Relaxed structures from a DFT study of RhH(PF3)2 adsorbed on Rh(111)

They can include metastable forms and reference structures, such as a clean host or a free molecule. Learned potentials proposed many of the starting structures, and made any amorphous part.

A slab (F6HP2Rh65), relaxed in rev-vdW-DF2 with the first 32 atoms held:
74
Lattice="10.7803 0 0 -5.3901 9.336 0 0 0 25" pbc="T T F"
Rh 0 1.556 6
Rh 2.695 1.556 6
Rh 5.39 1.556 6
Rh 8.085 1.556 6
Rh -1.347 3.89 6
Rh 1.347 3.89 6
Rh 4.043 3.89 6
Rh 6.738 3.89 6
Rh -2.695 6.224 6
Rh 0 6.224 6
Rh 2.695 6.224 6
Rh 5.39 6.224 6
Rh -4.043 8.558 6
Rh -1.348 8.558 6
Rh 1.348 8.558 6
Rh 4.043 8.558 6
Rh 1.347 0.778 8.2
Rh 4.043 0.778 8.2
Rh 6.738 0.778 8.2
Rh 9.433 0.778 8.2
Rh 0 3.112 8.2
Rh 2.695 3.112 8.2
Rh 5.39 3.112 8.2
Rh 8.085 3.112 8.2
Rh -1.347 5.446 8.2
Rh 1.347 5.446 8.2
Rh 4.043 5.446 8.2
Rh 6.738 5.446 8.2
Rh -2.695 7.78 8.2
Rh 0 7.78 8.2
Rh 2.695 7.78 8.2
Rh 5.39 7.78 8.2
Rh -0.001 0 10.362
Rh 8.076 0.001 10.365
Rh 1.345 2.336 10.368
Rh 4.038 2.334 10.366
Rh 6.733 2.338 10.368
Rh 9.427 2.341 10.365
Rh -2.696 4.678 10.375
Rh -0.009 4.679 10.371
Rh 2.691 4.671 10.363
Rh 5.388 4.673 10.366
Rh -4.042 7.01 10.378
Rh -1.359 7.008 10.366
Rh 1.333 7.005 10.373
Rh 4.04 7.003 10.369
Rh -2.701 9.331 10.378
Rh -0.009 9.333 10.371
Rh -0.008 1.562 12.529
Rh 2.69 1.577 12.536
Rh 5.387 1.565 12.533
Rh 8.081 1.558 12.53
Rh -1.348 3.883 12.531
Rh 1.347 3.885 12.53
Rh 4.037 3.894 12.53
Rh 6.729 3.889 12.535
Rh 0.042 6.199 12.546
Rh 2.698 6.229 12.533
Rh 5.369 6.22 12.536
Rh 1.351 8.561 12.532
Rh 4.032 8.563 12.531
Rh -2.726 6.192 12.584
Rh -4.085 8.584 12.564
Rh -1.333 8.604 12.58
H -2.774 7.805 13.625
Rh -1.292 6.975 14.658
F 6.066 0.065 15.732
F -1.001 3.876 15.652
P -1.746 5.249 15.907
F 7.558 4.694 15.968
P 0.169 7.922 15.969
F 1.579 7.232 16.132
F -1.49 5.327 17.464
F -0.179 8.07 17.501

A slab (F6HP2Rh65), relaxed in rev-vdW-DF2 with the first 32 atoms held:
74
Lattice="10.7803 0 0 -5.3901 9.336 0 0 0 25" pbc="T T F"
Rh 0 1.556 6
Rh 2.695 1.556 6
Rh 5.39 1.556 6
Rh 8.085 1.556 6
Rh -1.347 3.89 6
Rh 1.347 3.89 6
Rh 4.043 3.89 6
Rh 6.738 3.89 6
Rh -2.695 6.224 6
Rh 0 6.224 6
Rh 2.695 6.224 6
Rh 5.39 6.224 6
Rh -4.043 8.558 6
Rh -1.348 8.558 6
Rh 1.348 8.558 6
Rh 4.043 8.558 6
Rh 1.347 0.778 8.2
Rh 4.043 0.778 8.2
Rh 6.738 0.778 8.2
Rh 9.433 0.778 8.2
Rh 0 3.112 8.2
Rh 2.695 3.112 8.2
Rh 5.39 3.112 8.2
Rh 8.085 3.112 8.2
Rh -1.347 5.446 8.2
Rh 1.347 5.446 8.2
Rh 4.043 5.446 8.2
Rh 6.738 5.446 8.2
Rh -2.695 7.78 8.2
Rh 0 7.78 8.2
Rh 2.695 7.78 8.2
Rh 5.39 7.78 8.2
Rh -0.002 0.005 10.366
Rh 2.695 0.01 10.375
Rh 5.381 0.011 10.371
Rh 8.081 0.003 10.363
Rh 1.348 2.342 10.378
Rh 4.031 2.341 10.366
Rh 6.723 2.337 10.373
Rh 9.43 2.335 10.368
Rh -0.001 4.668 10.362
Rh 2.689 4.663 10.378
Rh 5.381 4.665 10.371
Rh 8.076 4.669 10.365
Rh -1.353 7.009 10.365
Rh 1.345 7.003 10.368
Rh 4.038 7.002 10.366
Rh 6.733 7.006 10.368
Rh 5.433 1.531 12.545
Rh -0.021 1.552 12.536
Rh 8.089 1.56 12.533
Rh -1.358 3.895 12.531
Rh 6.742 3.893 12.532
Rh -2.699 6.226 12.53
Rh -0.008 6.23 12.529
Rh 2.69 6.244 12.537
Rh 5.387 6.233 12.532
Rh -4.052 8.557 12.535
Rh -1.348 8.551 12.531
Rh 1.347 8.553 12.53
Rh 4.037 8.562 12.53
Rh 2.663 1.524 12.584
Rh 1.305 3.917 12.564
Rh 4.057 3.935 12.582
H 2.619 3.138 13.623
Rh 4.1 2.298 14.658
F 6.16 4.665 15.703
F -0.974 8.54 15.658
P 3.653 0.567 15.904
P 5.573 3.221 15.972
F -3.207 9.33 15.956
F 6.943 2.468 16.189
F 3.897 0.653 17.462
F 5.197 3.433 17.49

A slab (F6HP2Rh65), relaxed in rev-vdW-DF2 with the first 32 atoms held:
74
Lattice="10.7803 0 0 -5.3901 9.336 0 0 0 25" pbc="T T F"
Rh 0 1.556 6
Rh 2.695 1.556 6
Rh 5.39 1.556 6
Rh 8.085 1.556 6
Rh -1.347 3.89 6
Rh 1.347 3.89 6
Rh 4.043 3.89 6
Rh 6.738 3.89 6
Rh -2.695 6.224 6
Rh 0 6.224 6
Rh 2.695 6.224 6
Rh 5.39 6.224 6
Rh -4.043 8.558 6
Rh -1.348 8.558 6
Rh 1.348 8.558 6
Rh 4.043 8.558 6
Rh 1.347 0.778 8.2
Rh 4.043 0.778 8.2
Rh 6.738 0.778 8.2
Rh 9.433 0.778 8.2
Rh 0 3.112 8.2
Rh 2.695 3.112 8.2
Rh 5.39 3.112 8.2
Rh 8.085 3.112 8.2
Rh -1.347 5.446 8.2
Rh 1.347 5.446 8.2
Rh 4.043 5.446 8.2
Rh 6.738 5.446 8.2
Rh -2.695 7.78 8.2
Rh 0 7.78 8.2
Rh 2.695 7.78 8.2
Rh 5.39 7.78 8.2
Rh -0.001 0 10.362
Rh 8.076 0.001 10.365
Rh 1.345 2.335 10.368
Rh 4.038 2.334 10.366
Rh 6.733 2.338 10.368
Rh 9.427 2.341 10.365
Rh -2.696 4.678 10.375
Rh -0.009 4.679 10.371
Rh 2.691 4.671 10.363
Rh 5.388 4.673 10.366
Rh -4.042 7.01 10.378
Rh -1.359 7.008 10.366
Rh 1.333 7.005 10.374
Rh 4.04 7.003 10.368
Rh -2.701 9.331 10.378
Rh -0.009 9.333 10.371
Rh -0.008 1.562 12.529
Rh 2.69 1.576 12.537
Rh 5.386 1.565 12.532
Rh 8.081 1.558 12.53
Rh -1.348 3.883 12.531
Rh 1.347 3.885 12.53
Rh 4.037 3.894 12.53
Rh 6.729 3.889 12.535
Rh 0.043 6.199 12.545
Rh 2.699 6.229 12.533
Rh 5.369 6.22 12.536
Rh 1.352 8.562 12.532
Rh 4.032 8.563 12.531
Rh -2.727 6.192 12.584
Rh -4.085 8.584 12.564
Rh -1.333 8.603 12.582
H -2.769 7.806 13.623
Rh -1.289 6.967 14.658
F -0.976 3.872 15.658
F 0.784 9.327 15.696
P -1.736 5.238 15.905
F 7.572 4.669 15.96
P 0.185 7.889 15.972
F 1.548 7.128 16.2
F -1.488 5.323 17.463
F -0.197 8.114 17.486

A slab (F6HP2Rh65), relaxed in rev-vdW-DF2 with the first 32 atoms held:
74
Lattice="10.7803 0 0 -5.3901 9.336 0 0 0 25" pbc="T T F"
Rh 0 1.556 6
Rh 2.695 1.556 6
Rh 5.39 1.556 6
Rh 8.085 1.556 6
Rh -1.347 3.89 6
Rh 1.347 3.89 6
Rh 4.043 3.89 6
Rh 6.738 3.89 6
Rh -2.695 6.224 6
Rh 0 6.224 6
Rh 2.695 6.224 6
Rh 5.39 6.224 6
Rh -4.043 8.558 6
Rh -1.348 8.558 6
Rh 1.348 8.558 6
Rh 4.043 8.558 6
Rh 1.347 0.778 8.2
Rh 4.043 0.778 8.2
Rh 6.738 0.778 8.2
Rh 9.433 0.778 8.2
Rh 0 3.112 8.2
Rh 2.695 3.112 8.2
Rh 5.39 3.112 8.2
Rh 8.085 3.112 8.2
Rh -1.347 5.446 8.2
Rh 1.347 5.446 8.2
Rh 4.043 5.446 8.2
Rh 6.738 5.446 8.2
Rh -2.695 7.78 8.2
Rh 0 7.78 8.2
Rh 2.695 7.78 8.2
Rh 5.39 7.78 8.2
Rh 2.681 0.002 10.372
Rh 5.388 0.001 10.368
Rh 8.086 0.008 10.378
Rh 10.769 0.006 10.366
Rh 1.339 2.33 10.372
Rh 4.034 2.335 10.365
Rh 6.737 2.334 10.362
Rh 9.426 2.329 10.378
Rh -0.005 4.668 10.366
Rh 2.69 4.671 10.369
Rh 5.385 4.675 10.365
Rh 8.083 4.67 10.368
Rh -1.352 7.005 10.363
Rh 1.346 7.006 10.366
Rh 4.042 7.011 10.374
Rh 6.729 7.013 10.372
Rh 2.7 1.559 12.532
Rh 5.379 1.56 12.531
Rh -1.354 3.911 12.536
Rh 1.345 3.898 12.534
Rh 4.039 3.892 12.531
Rh 6.729 3.897 12.53
Rh -2.697 6.219 12.53
Rh -0.006 6.227 12.53
Rh 2.686 6.223 12.535
Rh 5.39 6.218 12.531
Rh -4.002 8.534 12.547
Rh -1.344 8.562 12.531
Rh 1.326 8.553 12.536
Rh 0.013 1.602 12.579
Rh 8.042 1.581 12.564
Rh 4.01 8.525 12.581
H 9.352 0.813 13.632
Rh -5.347 9.315 14.656
F 5.919 6.265 15.716
F 2.965 0.794 15.84
P 1.415 1.085 15.941
F 1.48 2.662 15.873
F 3.631 6.912 15.935
P 5.063 7.579 15.922
F 1.277 0.955 17.507
F 5.247 7.7 17.485

A slab (F6HP2Rh65), relaxed in rev-vdW-DF2 with the first 32 atoms held:
74
Lattice="10.7803 0 0 -5.3901 9.336 0 0 0 25" pbc="T T F"
Rh 0 1.556 6
Rh 2.695 1.556 6
Rh 5.39 1.556 6
Rh 8.085 1.556 6
Rh -1.347 3.89 6
Rh 1.347 3.89 6
Rh 4.043 3.89 6
Rh 6.738 3.89 6
Rh -2.695 6.224 6
Rh 0 6.224 6
Rh 2.695 6.224 6
Rh 5.39 6.224 6
Rh -4.043 8.558 6
Rh -1.348 8.558 6
Rh 1.348 8.558 6
Rh 4.043 8.558 6
Rh 1.347 0.778 8.2
Rh 4.043 0.778 8.2
Rh 6.738 0.778 8.2
Rh 9.433 0.778 8.2
Rh 0 3.112 8.2
Rh 2.695 3.112 8.2
Rh 5.39 3.112 8.2
Rh 8.085 3.112 8.2
Rh -1.347 5.446 8.2
Rh 1.347 5.446 8.2
Rh 4.043 5.446 8.2
Rh 6.738 5.446 8.2
Rh -2.695 7.78 8.2
Rh 0 7.78 8.2
Rh 2.695 7.78 8.2
Rh 5.39 7.78 8.2
Rh -1.363 7.007 10.346
Rh 2.69 0.007 10.364
Rh 5.389 0 10.366
Rh 8.081 0.007 10.369
Rh 10.771 0.012 10.367
Rh -1.353 2.349 10.381
Rh 4.037 2.341 10.365
Rh 6.739 2.338 10.362
Rh 1.338 2.356 10.384
Rh -2.692 4.668 10.377
Rh -0.02 4.669 10.396
Rh 2.683 4.669 10.36
Rh 5.391 4.67 10.364
Rh 1.333 6.996 10.372
Rh 4.029 7 10.38
Rh 6.735 7.002 10.366
Rh 0.013 1.545 12.53
Rh 8.068 1.543 12.531
Rh 2.693 1.554 12.533
Rh 5.38 1.557 12.528
Rh 4.052 3.885 12.523
Rh 6.707 3.895 12.523
Rh 5.395 6.237 12.528
Rh -2.697 6.25 12.53
Rh -4.045 8.562 12.529
Rh -1.351 8.56 12.527
Rh 1.336 8.58 12.544
Rh 4.046 8.569 12.528
Rh 1.365 3.888 12.568
Rh 2.711 6.236 12.568
Rh -0.007 6.254 12.551
Rh -1.363 3.889 12.738
H 2.562 6.446 14.347
Rh 1.293 5.433 14.676
P -1.642 3.707 14.835
F 7.742 3.92 15.539
F -1.22 2.398 15.611
F 4.101 4.165 15.653
F -0.829 4.731 15.795
P 2.569 4.324 16.015
F 2.246 2.798 16.274
F 2.76 4.763 17.523

A slab (F6HP2Rh65), relaxed in rev-vdW-DF2 with the first 32 atoms held:
74
Lattice="10.7803 0 0 -5.3901 9.336 0 0 0 25" pbc="T T F"
Rh 0 1.556 6
Rh 2.695 1.556 6
Rh 5.39 1.556 6
Rh 8.085 1.556 6
Rh -1.347 3.89 6
Rh 1.347 3.89 6
Rh 4.043 3.89 6
Rh 6.738 3.89 6
Rh -2.695 6.224 6
Rh 0 6.224 6
Rh 2.695 6.224 6
Rh 5.39 6.224 6
Rh -4.043 8.558 6
Rh -1.348 8.558 6
Rh 1.348 8.558 6
Rh 4.043 8.558 6
Rh 1.347 0.778 8.2
Rh 4.043 0.778 8.2
Rh 6.738 0.778 8.2
Rh 9.433 0.778 8.2
Rh 0 3.112 8.2
Rh 2.695 3.112 8.2
Rh 5.39 3.112 8.2
Rh 8.085 3.112 8.2
Rh -1.347 5.446 8.2
Rh 1.347 5.446 8.2
Rh 4.043 5.446 8.2
Rh 6.738 5.446 8.2
Rh -2.695 7.78 8.2
Rh 0 7.78 8.2
Rh 2.695 7.78 8.2
Rh 5.39 7.78 8.2
Rh 2.683 4.679 10.346
Rh 2.687 0 10.369
Rh 5.385 0.013 10.38
Rh 1.347 2.334 10.366
Rh 4.041 2.349 10.372
Rh 6.731 2.344 10.36
Rh 9.424 2.335 10.365
Rh -0.009 4.669 10.364
Rh 5.379 4.685 10.396
Rh 8.061 4.665 10.384
Rh -1.362 7.004 10.367
Rh 1.346 7.004 10.366
Rh 4.044 6.999 10.377
Rh 6.722 7 10.381
Rh 2.694 9.334 10.364
Rh 5.387 9.333 10.362
Rh -0.006 1.564 12.528
Rh 2.671 1.554 12.544
Rh 8.094 1.55 12.524
Rh -1.346 3.893 12.533
Rh 1.344 3.892 12.527
Rh -2.679 6.218 12.53
Rh -0.005 6.224 12.529
Rh 2.672 6.213 12.53
Rh -1.356 8.55 12.528
Rh 1.338 8.547 12.528
Rh -4.039 8.579 12.531
Rh 4.023 8.582 12.523
Rh 5.388 1.536 12.568
Rh 4.013 3.881 12.55
Rh 6.748 3.876 12.568
Rh 5.383 6.238 12.738
H 5.152 1.56 14.351
Rh 5.374 3.17 14.675
P 5.409 6.57 14.837
F 4.557 7.697 15.539
F 6.761 6.823 15.611
F 7.869 1.372 15.669
F 4.897 5.367 15.795
P 6.979 2.633 16.012
F 8.148 3.671 16.244
F 6.702 2.281 17.531
